Relaxed structures from a DFT study of one V atom on free-standing monolayer 1H-TaS2 with one Ta vacancy

They can include metastable forms and reference structures, such as a clean host or a free molecule. Learned potentials proposed many of the starting structures, and made any amorphous part.

A slab (S32Ta15V, net moment 2 μB), relaxed in rev-vdW-DF2:
48
Lattice="13.3021 0 0 -6.6511 11.52 0 0 0 17" pbc="T T F"
S 4.763 10.434 6.412
S 8.344 4.824 6.645
S 6.639 1.91 6.678
S 10.01 1.952 6.669
S 1.651 4.73 6.739
S -1.657 4.816 6.727
S 4.97 4.8 6.673
S 3.293 7.619 6.663
S -3.314 7.682 6.735
S 6.688 7.703 6.682
S -1.733 10.597 6.743
S 1.589 10.573 6.653
S -0.039 7.655 6.756
S -0.034 1.8 6.939
S 3.24 1.87 6.882
S -5.119 10.592 6.937
Ta 3.424 11.443 8.129
Ta 8.306 2.931 8.213
Ta 3.294 5.74 8.244
Ta 6.685 5.727 8.216
Ta 1.681 8.667 8.225
Ta 4.962 8.755 8.151
Ta -0.025 11.494 8.246
Ta -1.614 2.901 8.264
Ta 5.057 2.926 8.262
Ta 0.02 5.703 8.309
Ta 9.95 5.741 8.282
Ta -4.945 8.681 8.269
Ta -1.708 8.697 8.311
Ta 1.601 2.886 8.411
Ta -3.365 11.455 8.412
S 9.985 1.88 9.729
S 3.365 7.694 9.75
S 6.619 7.711 9.736
S 4.983 10.558 9.727
S 6.716 1.921 9.8
S 8.305 4.797 9.831
S 5.017 4.86 9.805
S 0.018 7.686 9.798
S 1.704 10.595 9.754
S -1.679 4.826 9.865
S 1.701 4.861 9.906
S -3.309 7.649 9.862
S -1.593 10.571 9.905
S 3.505 2.024 9.969
S -0.079 2.081 10.13
S -4.883 10.412 10.149
V 1.697 0.985 10.588

A slab (S32Ta15V), relaxed in rev-vdW-DF2:
48
Lattice="13.3021 0 0 -6.6511 11.52 0 0 0 17" pbc="T T F"
S 6.646 1.91 6.921
S -1.672 4.802 6.933
S 1.663 4.802 6.932
S 4.979 4.805 6.918
S 8.32 4.81 6.921
S -3.33 7.68 6.928
S 3.324 7.679 6.932
S -1.665 10.563 6.929
S 1.656 10.567 6.933
S 0 1.866 6.968
S 3.322 1.917 6.952
S 9.973 1.922 6.96
S -0.002 7.682 6.961
S 6.652 7.684 6.952
S -5.04 10.589 6.968
S 5.036 10.587 6.968
V -0.001 0.001 8.5
Ta 6.645 0.008 8.5
Ta -1.641 2.874 8.5
Ta 1.653 2.876 8.5
Ta 5.025 2.909 8.5
Ta 8.257 2.913 8.5
Ta 0 5.726 8.5
Ta 6.645 5.714 8.5
Ta 3.342 5.75 8.5
Ta 9.967 5.762 8.5
Ta -4.982 8.658 8.5
Ta -1.696 8.658 8.5
Ta 1.693 8.657 8.5
Ta 4.987 8.65 8.5
Ta -3.338 11.505 8.5
Ta 3.342 11.504 8.5
S 0 1.866 10.032
S 3.322 1.917 10.048
S 9.973 1.922 10.04
S -0.003 7.682 10.039
S 6.652 7.684 10.048
S -5.04 10.589 10.032
S 5.035 10.587 10.032
S 6.646 1.91 10.079
S -1.672 4.802 10.067
S 1.663 4.802 10.068
S 4.979 4.805 10.082
S 8.32 4.81 10.079
S -3.33 7.68 10.072
S 3.324 7.679 10.068
S -1.665 10.563 10.071
S 1.657 10.567 10.067
